Relaxed structures: P63/mmc InGaO3(10-12) on Fm-3m BaS(100)

2 cells of InGaO3(10-12) on 4 of BaS(100), with [1-210] along [001]; the film is strained by −3.8% and −4.2% in the plane and +3.6% along its normal. The learned potential PET-MAD placed the film on the substrate, for up to three pairs of terminations. DFT then relaxed up to 6 Å on each side of the interface, with the rest of the substrate held and the rest of the film rigid, and the same atoms of each slab alone.

The strained slab of P63/mmc InGaO3(10-12) alone (28 Ga, 28 In and 84 O atoms), relaxed in r2SCAN+rVV10:
140
Lattice="4.517 4.517 0 -9.034 9.034 0 0 0 32" pbc="T T F"
O -3.287 8.036 6.724
O -0.771 5.252 6.872
O 1.464 7.537 6.898
O -6.186 6.617 7.288
O -7.515 9.585 7.346
O -5.249 11.893 7.376
Ga -1.582 3.814 7.56
Ga 0.668 6.066 7.562
In -1.933 8.983 7.82
In -4.096 6.624 7.927
In 4.043 4.881 8.047
In 1.807 2.548 8.093
O -0.338 2.521 8.176
O 1.91 4.769 8.181
Ga -6.59 8.253 8.251
Ga -4.378 10.936 8.681
O -4.818 4.907 9.114
O -2.128 4.406 9.32
O 0.153 6.636 9.336
O -2.545 7.18 9.345
O -3.109 9.834 9.395
O -5.896 10.202 9.404
O -3.561 12.453 9.42
O -5.287 7.659 9.472
Ga -3.66 3.672 10.118
O 3.848 5.168 10.228
Ga -1.403 5.942 10.167
O 1.569 2.931 10.258
In -0.485 2.729 10.639
In 1.764 5.001 10.613
In -6.008 6.047 10.684
In -3.73 8.274 10.756
O -2.509 2.514 11.161
O -0.266 4.772 11.17
Ga -6.26 10.726 11.178
Ga -3.992 13.007 11.189
O -4.278 4.286 11.847
O -2.009 6.536 11.94
O -7.274 7.274 11.97
O -5.009 9.535 11.992
O -4.615 6.858 12.083
O -2.318 9.158 12.063
O -7.669 9.9 12.095
O -5.408 12.154 12.085
O -0.362 2.635 12.895
O 1.897 4.893 12.895
Ga -3.407 5.673 12.89
Ga -1.148 7.932 12.89
In -2.423 2.428 13.354
In -0.165 4.686 13.354
In -5.814 8.073 13.355
In -3.555 10.332 13.355
Ga 0.819 1.442 13.817
Ga 3.078 3.7 13.817
O -2.227 4.481 13.814
O 0.032 6.739 13.814
O -3.955 6.222 14.647
O -1.696 8.481 14.647
O -0.604 0.607 14.749
O 1.655 2.866 14.749
O -6.585 6.598 14.729
O -4.327 8.856 14.729
O -7.01 9.261 14.672
O -4.752 11.52 14.672
O -2.332 2.347 15.585
O -0.074 4.605 15.585
Ga -5.377 5.385 15.58
Ga -3.119 7.644 15.58
In -2.135 4.398 16.044
In 0.123 6.657 16.044
In -7.784 7.785 16.045
In -5.526 10.043 16.045
Ga -1.151 1.154 16.507
Ga 1.107 3.412 16.507
O -1.938 6.451 16.503
O 0.32 8.709 16.503
O -5.925 5.934 17.336
O -3.667 8.192 17.336
O -0.316 2.578 17.438
O 1.943 4.836 17.438
O -6.297 8.568 17.418
O -4.039 10.827 17.418
O -6.722 11.232 17.361
O -4.464 13.49 17.361
O -2.044 4.317 18.274
O 0.215 6.575 18.274
Ga -5.089 7.356 18.269
Ga -2.831 9.614 18.269
In -4.106 4.11 18.733
In -1.847 6.368 18.733
In -7.496 9.755 18.734
In -5.237 12.014 18.734
Ga -0.863 3.124 19.196
Ga 1.395 5.382 19.196
O -3.909 6.163 19.193
O -1.65 8.421 19.193
O 0.342 1.922 20.048
O 2.6 4.18 20.048
O -5.643 7.909 20.003
O -3.385 10.167 20.003
O -8.293 8.297 20.128
O -6.035 10.555 20.128
O -2.271 2.275 20.151
O -0.012 4.533 20.151
O -4.026 4.029 20.902
O -1.767 6.287 20.902
Ga -7.057 7.063 20.882
Ga -4.799 9.322 20.882
In -0.532 0.536 21.42
In 1.726 2.795 21.42
In -3.777 6.039 21.464
In -1.519 8.297 21.464
Ga -2.864 2.869 21.909
Ga -0.606 5.128 21.909
O -5.856 5.861 21.868
O -3.597 8.119 21.868
O -2.191 4.454 22.717
O 0.068 6.713 22.717
O -7.535 7.544 22.663
O -5.277 9.803 22.663
O 1.045 1.218 22.764
O -1.694 1.703 22.798
O 3.304 3.477 22.764
O 0.564 3.962 22.798
Ga -6.821 9.088 23.497
Ga -4.563 11.346 23.497
In -6.086 6.094 24.045
O -3.955 6.22 23.959
In -3.828 8.352 24.045
O -1.697 8.478 23.959
In -0.12 2.385 24.311
In 2.138 4.644 24.311
Ga -2.665 4.932 24.518
Ga -0.407 7.19 24.518
O -5.849 8.116 24.703
O -3.59 10.375 24.703
O -3.465 3.473 25.193
O -1.206 5.731 25.193
O -0.742 0.748 25.276
O 1.516 3.006 25.276
